Relaxed structures: Fm-3m LiH(100) on P-4m2 InGaAs2(112) [zincblende (110)]

6 cells of LiH(100) on 1 of InGaAs2(112), with [011] along [1-10]; the film is strained by +3.5% and −1.7% in the plane and −0.4% along its normal. The learned potential PET-MAD placed the film on the substrate, for up to three pairs of terminations. DFT then relaxed up to 6 Å on each side of the interface, with the rest of the substrate held and the rest of the film rigid, and the same atoms of each slab alone.

The interface (22 As, 11 Ga, 54 H, 11 In and 54 Li atoms), relaxed in r2SCAN+rVV10:
152
Lattice="5.8388 0 0 0 8.3214 0 0 0 53.76" pbc="T T F"
As 4.31 1.678 7.079
As 4.081 6.077 7.241
In 5.426 3.92 7.819
Ga 5.42 8.002 7.884
In 2.943 1.801 9.354
Ga 2.927 5.968 9.431
As 1.466 7.96 9.42
As 1.476 3.971 9.589
As 4.37 5.916 11.472
As 4.333 1.921 11.613
Ga 5.822 3.903 11.585
In 5.821 8.094 11.59
Ga 2.919 1.857 13.644
As 1.46 3.852 13.56
In 2.919 6.018 13.644
As 1.46 8.183 13.728
As 4.379 1.804 15.64
In 0 3.969 15.724
Ga 0 8.13 15.724
As 4.379 6.135 15.808
As 1.46 8.077 17.721
In 2.919 1.921 17.804
Ga 2.919 6.082 17.804
As 1.46 4.086 17.888
As 4.379 6.028 19.801
Ga 0 4.033 19.884
In 0 8.194 19.884
As 4.379 2.038 19.968
As 1.46 3.98 21.881
Ga 2.919 1.985 21.965
In 2.919 6.145 21.965
As 1.46 8.311 22.048
As 4.342 1.907 23.979
In 5.828 4.045 24.031
Ga 0.003 8.27 24.039
As 4.42 6.248 24.089
Ga 2.92 6.185 26.026
As 1.486 8.181 26.029
In 2.965 2.029 26.213
As 1.486 4.195 26.161
Ga 5.732 4.225 28.023
In 5.687 8.168 28.045
As 4.12 6.08 28.124
As 4.446 2.145 28.355
H 0.69 4.541 29.5
Li 2.042 6.169 29.776
H 0.648 7.757 29.781
Li 4.354 0.866 30.747
Li 4.298 3.317 30.726
Li 4.291 6.255 30.726
Li 1.663 0.717 30.841
Li 1.636 3.363 30.79
H 3.051 4.803 30.891
H 3.129 7.683 30.868
H 0.136 2.082 30.975
H 2.938 2.068 31.103
H 4.624 6.233 32.682
Li 0.098 2.081 32.82
Li 2.995 4.854 32.774
Li 3.027 7.614 32.777
H 1.553 0.632 32.854
H 4.53 0.663 32.863
Li 3.026 2.077 32.903
H 1.538 3.509 32.86
H 4.518 3.496 32.856
H 1.56 6.233 32.93
Li 0.15 4.863 32.999
Li 0.16 7.603 32.981
Li 4.5 0.689 34.846
Li 4.493 3.462 34.849
Li 1.585 0.691 34.856
H 0.126 2.075 34.866
H 3.033 2.075 34.863
Li 1.582 3.456 34.859
H 0.11 4.856 34.873
H 3.058 4.856 34.855
Li 1.623 6.237 34.861
Li 4.487 6.236 34.887
H 0.115 7.615 34.869
H 3.062 7.615 34.852
H 1.585 0.688 36.853
H 4.504 0.688 36.853
Li 0.125 2.075 36.853
Li 3.045 2.075 36.853
H 1.585 3.462 36.853
H 4.504 3.462 36.853
Li 0.125 4.848 36.853
Li 3.045 4.848 36.853
H 1.585 6.235 36.853
H 4.504 6.235 36.853
Li 0.125 7.622 36.853
Li 3.045 7.622 36.853
Li 1.585 0.688 38.842
Li 4.504 0.688 38.842
H 0.125 2.075 38.842
H 3.045 2.075 38.842
Li 1.585 3.462 38.842
Li 4.504 3.462 38.842
H 0.125 4.848 38.842
H 3.045 4.848 38.842
Li 1.585 6.235 38.842
Li 4.504 6.235 38.842
H 0.125 7.622 38.842
H 3.045 7.622 38.842
H 1.585 0.688 40.83
H 4.504 0.688 40.83
Li 0.125 2.075 40.83
Li 3.045 2.075 40.83
H 1.585 3.462 40.83
H 4.504 3.462 40.83
Li 0.125 4.848 40.83
Li 3.045 4.848 40.83
H 1.585 6.235 40.83
H 4.504 6.235 40.83
Li 0.125 7.622 40.83
Li 3.045 7.622 40.83
Li 1.585 0.688 42.819
Li 4.504 0.688 42.819
H 0.125 2.075 42.819
H 3.045 2.075 42.819
Li 1.585 3.462 42.819
Li 4.504 3.462 42.819
H 0.125 4.848 42.819
H 3.045 4.848 42.819
Li 1.585 6.235 42.819
Li 4.504 6.235 42.819
H 0.125 7.622 42.819
H 3.045 7.622 42.819
H 1.586 0.688 44.788
H 4.505 0.688 44.788
Li 0.124 2.075 44.792
Li 3.044 2.075 44.792
H 1.586 3.462 44.788
H 4.505 3.462 44.788
Li 0.124 4.849 44.792
Li 3.044 4.849 44.792
H 1.586 6.236 44.788
H 4.505 6.236 44.788
Li 0.124 7.623 44.792
Li 3.044 7.623 44.792
Li 1.584 0.686 46.704
Li 4.504 0.686 46.704
Li 1.584 3.459 46.704
Li 4.504 3.459 46.704
Li 1.584 6.233 46.704
Li 4.504 6.233 46.704
H 0.126 2.075 46.769
H 3.045 2.075 46.769
H 0.126 4.849 46.769
H 3.045 4.849 46.769
H 0.126 7.623 46.769
H 3.045 7.623 46.769

The strained slab of Fm-3m LiH(100) alone (54 H and 54 Li atoms), relaxed in r2SCAN+rVV10:
108
Lattice="5.8388 0 0 0 8.3214 0 0 0 30.24" pbc="T T F"
Li 1.584 0.689 7.226
Li 4.503 0.689 7.226
H 0.124 2.076 7.176
H 3.043 2.076 7.176
Li 1.584 3.463 7.226
Li 4.503 3.463 7.226
H 0.124 4.85 7.176
H 3.043 4.85 7.176
Li 1.584 6.237 7.226
Li 4.503 6.237 7.226
H 0.124 7.624 7.176
H 3.043 7.624 7.176
H 1.584 0.689 9.166
H 4.503 0.689 9.166
Li 0.123 2.076 9.161
Li 3.043 2.076 9.161
H 1.584 3.463 9.166
H 4.503 3.463 9.166
Li 0.123 4.85 9.161
Li 3.043 4.85 9.161
H 1.584 6.237 9.166
H 4.503 6.237 9.166
Li 0.123 7.624 9.161
Li 3.043 7.624 9.161
Li 1.583 0.69 11.141
Li 4.503 0.69 11.141
H 0.125 2.077 11.142
H 3.044 2.077 11.142
Li 1.583 3.463 11.141
Li 4.503 3.463 11.141
H 0.125 4.85 11.142
H 3.044 4.85 11.142
Li 1.583 6.237 11.141
Li 4.503 6.237 11.141
H 0.125 7.624 11.142
H 3.044 7.624 11.142
H 1.585 0.69 13.115
H 4.504 0.69 13.115
Li 0.125 2.077 13.115
Li 3.044 2.077 13.115
H 1.585 3.464 13.115
H 4.504 3.464 13.115
Li 0.125 4.851 13.115
Li 3.044 4.851 13.115
H 1.585 6.237 13.115
H 4.504 6.237 13.115
Li 0.125 7.624 13.115
Li 3.044 7.624 13.115
Li 1.585 0.69 15.104
Li 4.504 0.69 15.104
H 0.125 2.077 15.104
H 3.044 2.077 15.104
Li 1.585 3.464 15.104
Li 4.504 3.464 15.104
H 0.125 4.851 15.104
H 3.044 4.851 15.104
Li 1.585 6.237 15.104
Li 4.504 6.237 15.104
H 0.125 7.624 15.104
H 3.044 7.624 15.104
H 1.585 0.69 17.092
H 4.504 0.69 17.092
Li 0.125 2.077 17.092
Li 3.044 2.077 17.092
H 1.585 3.464 17.092
H 4.504 3.464 17.092
Li 0.125 4.851 17.092
Li 3.044 4.851 17.092
H 1.585 6.237 17.092
H 4.504 6.237 17.092
Li 0.125 7.624 17.092
Li 3.044 7.624 17.092
Li 1.585 0.69 19.081
Li 4.504 0.69 19.081
H 0.125 2.077 19.081
H 3.044 2.077 19.081
Li 1.585 3.464 19.081
Li 4.504 3.464 19.081
H 0.125 4.851 19.081
H 3.044 4.851 19.081
Li 1.585 6.237 19.081
Li 4.504 6.237 19.081
H 0.125 7.624 19.081
H 3.044 7.624 19.081
H 1.585 0.69 21.05
H 4.505 0.69 21.05
H 1.585 3.464 21.05
H 4.505 3.464 21.05
H 1.585 6.238 21.05
H 4.505 6.238 21.05
Li 0.124 2.077 21.054
Li 3.043 2.077 21.054
Li 0.124 4.851 21.054
Li 3.043 4.851 21.054
Li 0.124 7.625 21.054
Li 3.043 7.625 21.054
Li 1.584 0.688 22.966
Li 4.503 0.688 22.966
H 0.126 2.077 23.031
H 3.045 2.077 23.031
Li 1.584 3.462 22.966
Li 4.503 3.462 22.966
H 0.126 4.851 23.031
H 3.045 4.851 23.031
Li 1.584 6.235 22.966
Li 4.503 6.235 22.966
H 0.126 7.625 23.031
H 3.045 7.625 23.031
